Relaxed structures: NiSi3 on amorphous HfO2

The learned potential PET-MAD made the oxide and the electrode by melting and quenching. DFT then relaxed the atoms toward forces of 0.1 eV/Å.

A periodic stack of oxide and electrode (Hf42Ni23O84Si69), relaxed in r2SCAN:
218
Lattice="10.5 0 0 0 10.5 0 0 0 27.6866" pbc="T T T"
Hf 1.193 1.059 0.363
Hf 8.243 1.02 0.506
O 8.321 4.859 0.706
O 9.596 7.572 0.695
O 9.918 2.161 0.867
O 6.522 1.995 1.031
O 2.194 9.826 0.975
O 9.99 10.073 1.025
O 0.711 4.445 1.076
O 1.62 7.47 1.487
O 7.359 9.944 1.52
O 4.553 9.098 1.608
O 3.073 5.182 1.652
O 6.07 4.481 1.893
O 7.5 7.065 1.899
O 1.756 2.039 2.071
Hf 8.791 8.683 2.265
Hf 10.368 3.166 2.622
Hf 1.456 5.715 2.622
O 4.468 1.073 2.741
Hf 2.806 8.734 2.692
Hf 5.859 2.723 2.904
O 8.329 3.153 2.868
Hf 7.821 5.236 2.894
Hf 5.824 9.955 2.993
O 9.925 5.242 3.064
O 6.819 1.118 3.749
O 9.886 1.444 3.674
Hf 2.844 1.856 3.742
O 2.024 10.239 3.697
O 7.35 8.91 3.82
O 1.543 3.853 3.89
O 1.984 7.212 3.984
O 10.003 8.813 3.974
O 4.482 8.702 4.087
O 4.339 3.182 4.226
O 6.785 3.942 4.427
O 8.008 6.35 4.648
Hf 0.29 0.085 4.794
Hf 8.208 2.118 4.841
O 1.508 1.681 5.279
O 9.585 3.556 5.538
O 5.054 5.961 5.631
Hf 8.194 8.733 5.607
O 8.817 0.202 5.676
Hf 1.125 7.49 5.794
Hf 5.303 4.057 5.897
Hf 4.702 7.845 5.899
Hf 1.2 3.58 6.026
Hf 9.019 5.512 6.073
O 0.655 5.557 6.071
O 6.744 2.315 6.269
O 3.209 3.714 6.542
O 9.547 7.461 6.462
O 6.488 8.481 6.497
O 0.77 9.469 6.477
O 2.848 7.635 6.614
Si 4.11 0.592 6.762
Si 5.984 1.646 7.603
Si 3.616 2.704 7.893
Si 0.895 9.977 8.115
Si 0.584 1.883 8.223
Si 7.515 4.73 8.19
Si 3.256 9.729 8.489
Ni 5.63 3.587 8.885
Si 9.128 3.031 8.991
Si 7.584 1.33 9.209
Si 1.61 5.027 9.438
Si 4.174 7.741 9.516
Si 8.726 6.448 9.612
Si 10.105 8.516 9.672
Ni 3.374 3.775 9.841
Si 4.88 5.502 9.815
Si 7.976 9.678 9.771
Si 1.805 2.205 10.198
Si 3.403 0.502 10.403
Si 9.995 4.72 10.457
Si 1.992 7.118 10.498
Si 5.954 8.803 10.724
Si 5.101 2.197 10.788
Si 6.75 3.958 11.064
Si 7.17 6.886 11.318
Si 7.27 1.25 11.521
Ni 8.832 3.083 11.578
Si 3.085 5.258 11.701
Ni 0.825 8.564 11.675
Si 9.516 9.845 11.722
Ni 3.77 7.572 11.933
Ni 5.04 0.081 12.013
Ni 5.5 5.556 12.047
Si 2.801 9.736 12.233
Si 0.584 2.127 12.256
Ni 7.347 9.724 12.53
Si 4.417 3.521 12.611
Si 0.188 4.571 12.71
Si 0.138 6.911 13.043
Si 8.535 7.84 13.012
Ni 9.105 1.102 13.083
Ni 0.902 0.025 13.252
Ni 2.132 3.671 13.322
Si 5.252 8.731 13.368
Si 7.83 2.974 13.665
Si 6.871 6.207 13.706
Si 3.327 7.352 14.15
Si 4.2 0.31 14.266
Si 9.037 5.037 14.341
Ni 5.742 4.276 14.394
Si 1.35 8.618 14.372
Si 1.842 1.698 14.528
Si 7.613 0.271 14.6
Ni 3.918 2.549 14.624
Ni 7.047 8.331 14.756
Si 3.276 5.072 15.003
Si 10.089 0.263 15.116
Si 6.054 2.034 15.127
Si 0.462 6.642 15.461
Ni 4.439 8.871 15.567
Ni 7.4 5.967 15.874
Si 7.822 3.74 15.994
Si 8.559 9.158 16.341
Ni 9.674 5.013 16.523
Si 5.394 5.2 16.484
Ni 0.383 8.914 16.459
Ni 6.441 10.14 16.546
Ni 0.974 1.02 16.712
Si 3.114 1.861 16.727
Si 3.768 6.968 16.71
Ni 1.899 5.631 16.818
Si 6.112 7.742 16.797
Si 2.611 9.748 16.791
Ni 7.574 1.765 16.889
Si 9.841 2.648 16.935
Si 5.326 1.897 17.702
Si 2.835 3.887 17.9
Si 8.41 6.216 17.927
Si 0.17 6.778 17.873
Ni 9.255 8.508 18.441
Si 5.062 4.143 18.549
Si 0.637 9.872 18.631
Si 7.726 10.209 18.572
Si 5.346 10.33 18.714
Si 0.165 1.716 18.988
Si 8.331 1.976 19.049
Si 7.024 7.668 19.014
Si 3.468 6.955 19.099
Si 3.134 9.314 19.135
Si 1.501 5.75 19.589
Si 1.779 3.257 19.836
Si 5.524 6.137 20.184
O 2.732 2.455 21.008
O 0.716 6.339 21.047
O 6.699 5.387 21.213
O 9.28 4.097 21.275
Hf 0.296 8.345 21.326
Hf 7.473 3.421 21.371
O 8.8 8.346 21.518
O 5.453 2.745 21.589
O 4.998 7.03 21.592
O 0.021 10.431 21.634
O 7.702 1.252 21.719
O 3.888 0.102 21.853
Hf 1.874 0.723 21.921
O 6.125 9.307 22.041
Hf 0.418 4.493 22.199
Hf 7.071 7.423 22.268
O 2.095 8.933 22.278
Hf 5.731 0.85 22.37
Hf 4.134 8.639 22.48
O 2.44 4.807 22.641
Hf 3.842 3.36 22.723
Hf 8.731 10.289 22.67
O 0.964 2.508 22.866
O 8.115 6.086 23.449
O 7.555 3.414 23.48
O 10.497 8.467 23.474
O 4.503 1.746 23.778
O 4.874 4.658 23.759
O 0.286 5.683 23.831
O 7.936 8.713 23.83
O 1.959 0.382 23.939
O 6.959 0.566 24.018
O 9.592 0.875 24.12
O 2.893 7.289 24.109
O 5.926 6.97 24.177
O 4.682 9.16 24.343
Hf 6.635 5.004 24.509
Hf 2.156 5.388 24.615
Hf 1.644 8.967 24.594
Hf 9.332 7.197 24.667
O 2.702 3.252 24.825
Hf 0.893 1.888 24.865
Hf 8.091 2.082 24.982
O 9.852 3.166 25.156
Hf 6.75 9.507 25.421
Hf 4.489 7.314 25.544
O 6.2 3.101 25.617
Hf 4.373 2.112 25.787
O 0.485 7.785 25.846
O 8.953 5.673 26.081
O 3.486 5.726 26.24
O 8.137 8.113 26.153
O 5.378 0.432 26.317
O 1.095 5.129 26.338
O 0.781 10.426 26.295
O 8.017 0.344 26.371
O 2.906 8.623 26.383
O 6.309 5.625 26.551
O 5.579 8.414 26.825
O 1.209 2.704 26.861
O 8.19 2.82 26.939
O 3.092 1.084 27.046
Hf 9.94 4.106 27.05
O 4.38 3.417 27.412
Hf 4.063 9.838 27.46
Hf 2.604 4.414 27.598
Hf 7.834 6.713 27.55
Hf 6.465 3.801 27.66
Hf 0.697 8.588 27.672

A periodic stack of oxide and electrode (Hf42Ni23O84Si69), relaxed in r2SCAN:
218
Lattice="10.5 0 0 0 10.5 0 0 0 27.5598" pbc="T T T"
O 9.645 0.247 0.035
O 3.936 3.784 0.129
Hf 2.971 1.997 0.29
O 1.595 5.923 0.423
O 8.315 3.617 0.643
Hf 5.8 7.082 0.601
Hf 6.362 3.005 0.656
Hf 5.459 10.408 0.713
O 1.369 8.532 0.928
O 4.252 8.734 0.909
O 6.905 8.904 1.035
O 9.699 5.641 1.125
O 3.989 6.342 1.097
O 9.465 8.35 1.404
O 2.092 0.575 1.499
O 4.736 1.751 1.47
Hf 10.371 3.73 1.541
Hf 0.097 10.111 1.691
O 1.98 3.153 1.776
O 7.26 6.384 1.883
Hf 0.448 6.968 2.037
Hf 3.521 4.643 2.134
O 10.273 1.77 2.241
O 5.52 4.24 2.179
O 7.088 2.322 2.598
Hf 7.847 8.307 2.843
O 8.708 10.244 2.788
O 5.504 10.324 2.754
O 0.89 5.076 3.011
Hf 3.945 8.947 3.13
O 2.237 7.614 3.237
Hf 1.975 1.587 3.315
Hf 7.175 4.728 3.344
O 5.619 7.854 3.405
O 9.048 3.8 3.584
O 9.476 7.205 3.643
O 0.843 10.215 3.638
Hf 8.706 1.546 3.658
Hf 5.325 1.77 3.665
O 3.55 2.985 3.68
O 3.727 5.542 3.88
O 3.492 0.352 4.037
O 5.975 3.756 4.602
O 0.769 2.416 4.659
O 7.291 6.169 4.732
O 6.948 1.087 4.798
Hf 0.389 4.287 4.784
O 7.674 8.705 4.879
Hf 2.597 6.825 5.142
O 3.817 8.506 5.153
O 9.335 0.638 5.412
Hf 4.242 4.142 5.505
Hf 5.785 7.612 5.526
O 0.644 7.654 5.548
Hf 0.359 9.712 5.515
O 2.092 4.868 5.652
Hf 8.967 7.109 5.674
O 4.5 1.967 5.751
O 4.517 6.154 6.077
Hf 3.879 0.157 6.212
O 9.718 5.197 6.181
Hf 7.575 10.396 6.239
O 1.912 10.346 6.321
O 5.675 9.603 6.416
O 9.239 8.947 6.798
O 7.179 7.273 7.085
Si 6.173 3.942 7.825
Si 10.265 4.789 7.836
Si 2.993 1.523 8.435
Si 7.098 1.627 8.425
Si 2.618 7.475 8.437
Si 1.645 3.516 8.562
Si 9.339 8.701 8.553
Si 8.382 3.841 8.823
Si 0.327 6.903 8.806
Si 7.25 7.535 8.795
Si 2.983 5.296 9.198
Si 9.993 0.269 9.347
Si 4.954 2.336 9.461
Si 5.061 4.627 9.939
Ni 7.285 5.484 9.877
Si 1.704 0.271 10.043
Ni 8.629 2.027 10.065
Si 6.054 9.268 10.096
Si 9.645 5.707 10.524
Si 2.873 8.828 10.49
Ni 6.413 1.028 10.619
Ni 1.927 6.741 10.648
Ni 1.036 3.959 10.795
Si 8.542 0.136 11.232
Si 7.037 3.343 11.3
Si 2.288 2.121 11.39
Si 7.582 6.883 11.721
Si 4.513 1.237 11.849
Si 10.14 2.238 11.76
Si 3.617 5.726 11.85
Ni 5.849 5.316 11.894
Ni 4.578 9.408 11.909
Ni 7.061 9.129 12.132
Si 1.102 8.057 12.296
Si 10.242 4.631 12.614
Ni 9.654 6.83 12.703
Si 5.433 7.423 12.768
Si 9.357 9.105 12.802
Ni 1.574 5.87 12.983
Si 2.639 9.716 13.083
Ni 1.447 3.213 13.192
Ni 9.384 0.787 13.45
Si 8.705 3.061 13.586
Si 6.709 4.301 13.725
Si 5.665 10.09 13.87
Si 2.448 1.374 14.03
Si 4.847 1.911 14.035
Si 3.208 4.483 13.965
Si 8.198 6.108 14.343
Ni 4.123 8.454 14.445
Si 0.301 6.918 14.746
Si 7.85 9.738 14.705
Si 6.228 7.452 15.094
Ni 5.096 3.763 15.172
Si 1.883 8.636 15.175
Si 0.345 0.368 15.271
Ni 1.365 4.926 15.332
Si 8.395 1.512 15.486
Si 9.93 3.586 15.646
Si 2.997 6.539 15.576
Ni 6.202 1.026 15.782
Ni 1.398 2.436 15.818
Ni 8.27 7.904 15.95
Ni 3.698 1.519 16.132
Si 4.5 9.88 16.147
Ni 9.573 5.733 16.224
Si 5.16 5.711 16.257
Si 3.183 3.801 16.469
Si 6.593 3.218 16.753
Si 9.424 9.738 16.862
Ni 9.937 1.685 17.154
Si 1.875 0.913 17.422
Si 1.426 9.041 17.381
Si 1.005 5.729 17.595
Ni 10.102 7.714 17.631
Si 8.46 4.248 17.652
Ni 3.331 5.749 17.806
Si 4.972 2.123 17.992
Si 8.107 6.591 17.976
Si 6.422 0.327 18.108
Si 1.085 3.342 18.187
Si 5.143 8.907 18.211
Si 5.708 6.646 18.389
Si 8.675 0.564 18.827
Si 3.412 3.656 18.945
Si 9.469 2.782 19.218
Si 3.052 8.943 19.183
Si 1.631 0.184 19.657
Si 0.112 7.744 19.717
Si 2.407 6.859 19.755
Si 4.346 5.586 20.073
Si 9.941 9.962 20.563
O 9.949 6.561 20.698
O 2.223 1.25 20.817
O 7.222 4.632 20.805
O 7.242 8.3 21.07
Hf 7.922 6.427 21.171
Hf 0.796 2.649 21.443
O 4.978 10.341 21.416
O 1.558 4.403 21.57
Hf 3.704 1.056 22.227
O 4.323 3.006 22.152
O 9.459 10.449 22.218
Hf 5.956 4.288 22.268
Hf 0.702 6.15 22.331
Hf 6.253 9.259 22.43
O 9.695 2.929 22.511
O 9.191 6.005 22.848
O 6.609 6.173 22.795
O 2.713 6.211 22.984
O 2.004 2.235 23.162
O 2.758 9.859 23.22
O 7.309 3.193 23.317
Hf 2.874 4.135 23.342
O 6.743 0.525 23.397
Hf 8.519 1.518 23.387
O 0.776 7.946 23.365
O 4.981 8.162 23.629
O 7.771 8.44 23.896
O 0.728 4.801 24.008
O 4.774 4.775 23.968
Hf 2.904 7.932 23.981
Hf 8.932 4.503 24.121
Hf 9.787 9.093 24.107
O 4.338 1.151 24.234
O 0.487 0.194 24.695
Hf 6.483 7.095 24.701
Hf 2.654 0.33 25.033
O 9.249 2.686 24.984
O 8.486 0.336 25.223
O 7.306 5.262 25.177
Hf 6.012 0.937 25.391
O 2.837 4.011 25.402
O 2.164 6.721 25.605
O 2.875 9.029 25.79
O 9.684 5.379 25.869
O 9.671 8.482 25.916
Hf 4.831 4.583 25.961
Hf 10.24 1.462 26.147
O 5.929 2.875 26.08
Hf 1.169 5.026 26.077
O 6.212 9.56 26.131
O 4.9 6.745 26.154
O 1.746 1.497 26.372
O 4.205 0.727 26.722
O 7.438 7.328 26.722
Hf 8.18 9.361 26.887
O 0.363 3.343 27.191
Hf 8.258 5.5 27.259
Hf 2.749 7.582 27.39
O 6.927 1.046 27.494
O 6.244 5.041 27.487

A periodic stack of oxide and electrode (Hf42Ni23O84Si69), relaxed in r2SCAN:
218
Lattice="10.5 0 0 0 10.5 0 0 0 27.4306" pbc="T T T"
Hf 0.97 4.091 0.111
Hf 1.221 0.588 0.241
O 8.579 0.737 0.412
Hf 7.304 4.043 0.389
O 7.148 9.131 0.448
Hf 4.529 5.969 0.549
O 0.396 9.274 0.452
O 6.673 5.862 0.633
O 2.924 7.646 0.564
O 9.181 7.464 0.734
O 5.518 1.539 1.106
Hf 3.857 3 1.126
Hf 0.863 7.454 1.201
Hf 7.33 7.501 1.632
O 2.518 10.337 1.731
O 10.108 3.918 1.782
O 5.224 7.47 1.834
Hf 4.165 9.182 1.842
Hf 9.279 1.98 1.924
O 2.011 3.388 1.886
O 4.544 4.725 2.147
O 0.473 0.996 2.172
O 7.483 3.171 2.16
O 0.835 6.129 2.721
O 0.381 8.578 3.012
O 7.984 0.758 3.051
Hf 6.127 1.685 3.091
O 4.207 2.473 3.139
O 5.082 10.322 3.202
O 7.743 6.025 3.341
O 7.301 8.576 3.288
Hf 0.864 4.091 3.484
Hf 1.356 10.244 3.529
O 3.158 8.547 3.634
O 9.569 2.806 3.891
Hf 4.394 4.28 4.149
O 2.577 5.116 4.357
Hf 10.291 7.115 4.352
O 6.285 3.439 4.468
Hf 8.203 4.266 4.452
O 10.122 0.177 4.593
O 10.036 5.147 4.748
O 5.004 6.218 4.714
Hf 8.03 9.981 4.665
Hf 6.838 7.169 4.824
Hf 3.051 7.065 4.92
O 2.655 0.35 5.017
O 6.335 0.895 5.029
O 1.284 2.682 5.046
O 8.793 8.099 5.202
Hf 4.624 10.049 5.234
O 1.242 7.473 5.524
O 6.317 8.938 5.604
Hf 9.92 1.837 5.736
O 4.176 3.293 5.965
O 7.611 5.699 6.031
O 8.204 2.952 6.06
O 3.879 8.315 6.325
O 8.507 0.371 6.509
Hf 2.668 1.938 6.46
Hf 6.023 2.403 6.498
O 4.494 0.921 6.686
O 0.786 1.149 7.089
Si 7.978 6.076 7.667
Si 1.372 4.548 7.868
Si 4.152 7.768 7.941
Si 8.28 10.347 8.107
Si 8.867 8.141 8.234
Si 0.67 0.287 8.547
Si 0.594 8.451 8.471
Si 9.619 4.707 8.6
Si 2.172 6.661 8.641
Si 5.891 3.935 8.749
Si 5.945 6.447 8.81
Si 6.262 0.669 8.989
Si 8.111 2.999 9.146
Si 2.954 1.199 9.374
Si 4.588 9.533 9.398
Ni 9.366 1.048 9.68
Si 2.123 3.438 9.862
Ni 4.282 2.954 10.253
Ni 1.044 5.396 10.346
Ni 9.561 8.173 10.458
Si 4.859 5.214 10.644
Si 0.919 1.483 10.662
Si 1.202 7.694 10.743
Si 9.216 5.458 10.775
Ni 5.379 7.636 10.838
Ni 6.62 3.763 10.956
Ni 3.11 6.608 11.13
Si 7.622 7.233 11.072
Si 3.181 8.956 11.146
Si 5.85 1.563 11.205
Si 8.214 2.094 11.345
Si 8.5 10.036 11.261
Si 6.237 9.602 11.901
Si 0.457 3.774 11.952
Si 3.565 2.382 12.371
Ni 8.664 4.061 12.461
Si 1.766 5.548 12.828
Si 10.476 8.301 12.755
Ni 1.081 1.628 12.921
Si 2.788 10.468 12.904
Si 4.331 7.128 13
Ni 6.545 7.609 13.1
Ni 5.014 0.695 13.21
Si 6.432 4.163 13.243
Si 9.55 0.003 13.323
Ni 2.173 7.826 13.258
Si 9.453 2.316 13.574
Si 3.635 4.375 13.617
Si 8.617 7.48 13.839
Ni 0.201 6.429 14.32
Si 5.68 9.318 14.285
Ni 1.026 9.858 14.27
Ni 5.29 5.73 14.444
Si 6.421 2.088 14.563
Si 9.002 4.833 14.639
Ni 3.457 9.418 14.896
Ni 8.3 0.845 15.102
Si 4.21 1.205 15.335
Si 1.054 1.515 15.284
Si 2.935 3.19 15.467
Si 6.658 7.29 15.467
Si 6.854 4.528 15.636
Si 1.689 7.884 15.578
Si 9.521 9.449 15.577
Si 4.039 7.138 15.825
Si 9.408 2.835 15.915
Ni 8.936 7.159 16.053
Si 0.686 5.613 16.339
Ni 5.366 8.978 16.493
Ni 1.036 3.386 16.714
Ni 7.307 2.458 16.774
Ni 1.074 9.82 16.818
Si 7.058 0.121 16.951
Si 3.431 10.218 17.118
Si 3.438 4.387 17.425
Ni 2.533 6.556 17.587
Si 0.669 1.333 17.76
Si 5.862 4.153 17.79
Si 9.75 8.539 17.868
Si 8.833 6.24 18.091
Si 4.708 7.353 18.211
Si 9.14 2.424 18.359
Si 6.074 1.96 18.65
Si 0.045 4.281 18.567
Si 2.012 8.567 18.626
Si 5.439 9.49 18.723
Si 2.239 2.808 18.803
Si 4.003 1.066 18.989
Si 6.563 6 19.047
Si 0.574 6.586 18.976
Si 7.876 9.601 18.995
Si 7.909 1.251 19.921
O 3.889 0.982 20.739
O 0.581 6.592 20.718
O 0.749 0.234 20.84
Hf 1.712 4.713 20.779
O 3.61 4.978 20.785
O 9.268 8.486 21.189
Hf 0.822 8.802 21.196
Hf 5.254 5.684 21.501
O 7.884 1.461 21.592
O 6.081 3.707 21.666
O 4.807 7.675 21.656
O 1.191 3.028 21.755
Hf 2.074 1.222 21.862
Hf 5.66 1.688 21.911
O 9.469 4.552 22.03
O 6.135 10.212 22.23
Hf 8.242 9.775 22.344
Hf 9.283 6.661 22.384
O 7.211 5.899 22.558
Hf 4.407 9.271 22.604
O 2.293 9.558 22.59
Hf 7.713 3.913 22.961
O 1.832 5.153 22.99
O 0.405 7.764 22.988
O 3.962 1.087 23.147
O 7.811 8.098 23.33
O 9.873 10.198 23.337
O 4.63 5.778 23.537
Hf 0.396 3.733 23.564
O 6.508 2.289 23.663
O 1.45 1.778 23.853
O 9.157 2.824 24.178
O 9.628 5.665 24.175
Hf 6.369 6.839 24.365
O 4.975 8.597 24.39
Hf 0.764 9.187 24.415
Hf 2.899 5.444 24.625
O 6.876 4.721 24.74
O 3.762 3.473 24.811
Hf 3.088 1.523 25.022
O 2.28 7.384 24.995
Hf 5.678 3.168 25.266
O 1.212 4.189 25.387
O 10.071 8.122 25.588
O 2.457 10.054 25.554
O 7.836 10.483 25.592
O 5.023 1.228 25.698
Hf 9.067 1.645 25.818
O 10.468 0.161 25.91
O 7.615 7.174 25.869
Hf 9.352 6.215 26.035
O 4.732 6.608 26.032
Hf 3.68 8.403 26.008
O 7.233 2.407 26.499
O 8.987 4.397 26.84
Hf 9.01 9.261 26.927
Hf 6.341 0.396 27.036
O 2.681 1.936 27.075
O 5.311 3.937 27.209
O 0.573 6.048 27.246
O 10.487 2.245 27.298
O 4.684 9.625 27.341
O 2.948 4.753 27.423

A periodic stack of oxide and electrode (Hf42Ni23O84Si69), relaxed in r2SCAN:
218
Lattice="10.5 0 0 0 10.5 0 0 0 27.6917" pbc="T T T"
Hf 8.358 8.981 0.112
Hf 5.339 6.915 0.279
O 1.536 0.253 0.496
O 4.112 0.34 0.627
O 0.99 5.195 0.773
O 9.483 7.457 0.89
O 6.547 8.67 0.924
O 1.53 7.999 1.043
O 6.621 1.028 1.244
O 4.77 3.297 1.277
O 9.039 4.636 1.433
O 6.605 5.599 1.436
O 3.512 5.768 1.364
O 4.079 8.355 1.394
O 10.115 2.094 1.587
O 2.258 3.061 1.556
O 9.165 9.861 1.756
Hf 0.354 3.958 2.215
Hf 5.37 9.963 2.18
Hf 2.306 1.016 2.264
Hf 8.271 1.34 2.401
Hf 10.327 8.27 2.577
Hf 3.818 4.128 2.75
Hf 3.154 7.3 2.899
O 7.44 3.043 3.029
O 3.978 0.622 3.116
Hf 7.764 5.077 3.072
O 1.341 9.83 3.061
O 1.169 6.882 3.349
O 8.893 6.878 3.336
O 7.005 10.418 3.439
O 4.462 5.838 3.639
O 1.904 4.443 3.68
O 4.698 8.672 3.722
O 1.453 1.816 3.945
O 9.582 4.229 3.921
O 9.171 1.185 4.388
O 4.236 3.084 4.483
O 9.773 9.015 4.517
O 6.963 5.965 4.768
Hf 0.655 10.487 4.856
O 2.929 7.424 5.016
Hf 1.376 6.026 5.223
Hf 7.383 0.263 5.298
Hf 8.568 7.333 5.277
Hf 2.189 3.137 5.42
Hf 9.374 2.981 5.519
Hf 4.089 9.177 5.557
O 5.429 0.339 5.739
Hf 4.872 5.973 5.668
O 2.285 10.015 5.806
O 7.343 2.218 5.864
O 0.574 4.14 5.967
O 3.016 5.018 5.988
O 10.253 6.773 5.999
Hf 5.311 2.571 6.114
O 0.415 1.675 6.213
O 7.721 9.03 6.261
O 5.026 7.74 6.54
O 5.588 4.393 6.642
O 3.383 2.372 6.902
Si 0.613 1.302 7.875
Si 8.086 8.767 7.938
Si 8.031 6.419 7.967
Si 8.929 3.09 8.284
Si 2.753 1.922 8.45
Si 10.143 9.802 8.41
Si 4.693 0.532 8.883
Si 1.985 6.864 8.929
Si 6.832 3.596 9.442
Si 6.708 9.934 9.379
Ni 9.022 5.005 9.474
Si 6.378 5.968 9.649
Ni 9.836 1.509 9.664
Si 0.904 4.891 9.722
Si 2.487 9.96 9.656
Ni 0.714 8.514 9.858
Si 9.475 7.07 10.127
Ni 2.735 3.369 10.243
Si 4.033 6.937 10.236
Ni 4.585 9.226 10.241
Si 4.856 2.439 10.286
Si 8.007 0.749 10.838
Si 1.562 1.484 10.914
Si 8.96 3.202 10.9
Si 10.3 10.286 10.903
Si 6.538 8.252 10.98
Si 4.047 4.808 11.367
Si 1.269 6.936 11.398
Ni 6.865 2.535 11.591
Ni 7.715 6.45 11.58
Ni 10.045 5.102 11.656
Si 6.334 4.631 11.907
Si 3.389 10.48 11.88
Si 1.709 4.306 12.069
Si 4.517 8.337 12.401
Ni 0.247 8.844 12.443
Si 5.174 1.418 12.602
Ni 3.183 6.53 12.609
Si 8.561 9.671 12.674
Si 9.494 7.062 12.863
Ni 6.703 8.322 13.19
Si 1.608 2.167 13.255
Ni 2.642 9.097 13.461
Si 10.068 3.791 13.603
Ni 0.928 5.796 13.574
Si 7.701 2.751 13.678
Si 6.771 6.138 13.718
Si 4.577 5.219 13.874
Si 5.847 10.172 14.09
Si 3.78 2.391 14.208
Si 0.706 10.163 14.161
Si 8.636 0.78 14.437
Si 2.488 7.102 14.73
Ni 0.098 7.771 14.76
Si 8.136 4.718 14.927
Ni 0.15 1.73 14.991
Si 3.627 10.47 15.043
Si 6.315 8.062 15.439
Si 10.329 5.498 15.556
Ni 4.091 4.012 15.705
Ni 2.004 9.133 15.839
Si 8.732 8.177 15.862
Si 1.85 2.888 16.012
Ni 7.237 3.079 16.069
Si 2.377 5.282 16.268
Si 7.686 10.315 16.329
Si 4.061 8.108 16.409
Ni 5.452 10.029 16.421
Ni 3.738 1.702 16.523
Si 5.942 4.896 16.628
Si 0.33 0.098 16.762
Si 9.519 2.6 16.892
Si 0.476 8.041 17.018
Si 5.9 1.642 17.224
Ni 8.75 4.807 17.23
Si 7.376 6.673 17.193
Ni 0.649 4.222 17.45
Si 2.47 0.21 17.648
Ni 9.249 9.308 17.812
Si 4.035 3.479 17.989
Si 1.46 6.273 18.241
Si 7.231 3.449 18.33
Si 8.712 0.907 18.375
Si 1.983 2.461 18.482
Si 3.694 6.999 18.451
Si 5.666 9.99 18.728
Si 7.389 8.329 18.878
Si 5.311 5.174 18.982
Si 9.783 7.666 19.204
Si 3.459 9.212 19.217
Si 9.953 5.314 19.276
Si 6.72 1.539 19.627
O 10.473 8.156 20.639
O 2.735 9.314 20.753
Hf 6.408 6.917 20.944
O 0.708 1.414 21.333
O 3.106 3.843 21.336
O 4.137 0.949 21.487
O 4.484 7.151 21.633
Hf 0.808 9.845 21.581
O 9.034 3.401 21.664
O 8.008 6.106 21.749
O 6.41 8.786 21.758
Hf 2.514 2.112 21.984
O 9.436 10.259 22.043
O 6.036 3.988 22.117
Hf 4.439 9.368 22.08
Hf 3.302 5.576 22.204
O 7.514 1.288 22.289
O 1.443 6.013 22.333
Hf 10.145 6.8 22.285
Hf 5.666 2.02 22.469
Hf 9.541 1.809 22.636
Hf 7.827 4.4 22.877
O 2.032 0.281 23.135
O 0.802 8.45 23.087
Hf 7.735 9.76 23.137
O 8.768 7.99 23.329
O 5.619 0.007 23.431
O 3.776 2.344 23.649
O 1.057 2.819 23.82
O 3.723 8.755 23.849
O 9.617 5.594 23.882
O 3.928 5.167 23.977
O 8.893 3.13 24.211
O 8.666 0.559 24.382
O 6.345 2.708 24.358
O 6.915 5.4 24.603
Hf 1.81 9.332 24.566
O 6.939 8.673 24.908
Hf 8.243 6.998 25.05
Hf 2.458 1.828 25.105
Hf 5.225 4.302 25.108
Hf 0.002 4.096 25.245
Hf 5.184 9.619 25.26
O 0.836 0.472 25.539
Hf 7.82 1.853 25.608
O 3.289 0.001 25.754
O 1.537 5.397 26.04
O 6.106 0.696 26.163
O 9.496 8.149 26.198
O 1.746 8.188 26.212
O 3.898 2.915 26.304
O 9.394 5.557 26.388
O 1.37 2.884 26.541
O 9.358 2.928 26.595
O 4.534 8.292 26.645
O 4.563 5.396 26.755
O 6.712 3.351 26.893
O 7.125 6.744 26.9
O 8.756 0.422 27.072
Hf 0.456 6.897 27.227
Hf 0.049 1.306 27.268
Hf 2.724 4.457 27.438
Hf 7.86 4.899 27.582
Hf 2.854 9.219 27.623
Hf 5.292 1.911 27.688
